Relaxed surfaces of ZrZn3 (P63/mmc)

Miller indices refer to the conventional cell with roughly a = 5.9 Å, c = 4.4 Å. A slab's termination, or an adsorbate's site, needn't be the most stable one. Unless it was free, the lattice is the bulk crystal's, which may come from another functional.

A (21-30) slab (36 Zn and 12 Zr atoms), relaxed in r2SCAN with the first 20 atoms held:
48
Lattice="4.3198 0 0 0 15.4812 0 0 0 27.9274" pbc="T T F"
Zn 1.08 5.01 11.63
Zn 1.08 12.614 11.749
Zn 3.24 9.502 12.348
Zn 3.24 1.624 12.467
Zr 1.08 7.741 12.687
Zn 1.08 0.069 12.766
Zn 3.24 12.095 13.246
Zr 3.24 4.423 13.325
Zn 1.08 10.539 13.545
Zn 1.08 2.661 13.664
Zn 3.24 15.031 14.263
Zn 3.24 7.153 14.382
Zr 1.08 13.27 14.602
Zn 1.08 5.598 14.682
Zn 3.24 2.143 15.161
Zr 3.24 9.952 15.241
Zn 1.08 0.587 15.461
Zn 1.08 8.19 15.58
Zn 3.24 5.079 16.178
Zn 3.24 12.682 16.297
Zn 3.24 10.983 7.701
Zn 1.08 9.527 7.974
Zn 3.24 13.825 8.508
Zr 1.08 12.159 8.95
Zn 3.24 1.131 9.428
Zn 1.08 15.089 9.384
Zr 3.24 8.906 9.567
Zn 1.08 7.186 9.829
Zn 3.24 3.871 10.504
Zn 3.24 11.604 10.618
Zr 1.08 2.154 10.824
Zn 1.08 10.033 10.919
Zn 3.24 6.468 11.145
Zr 3.24 14.441 11.295
Zr 1.08 3.251 16.633
Zn 1.08 11.224 16.782
Zn 3.24 7.66 17.008
Zr 3.24 0.057 17.103
Zn 1.08 6.089 17.309
Zn 1.08 13.822 17.424
Zn 3.24 10.507 18.099
Zr 1.08 8.787 18.361
Zn 1.08 1.08 18.499
Zn 3.24 2.603 18.543
Zr 3.24 5.534 18.978
Zn 1.08 3.867 19.419
Zn 3.24 8.166 19.954
Zn 1.08 6.71 20.226
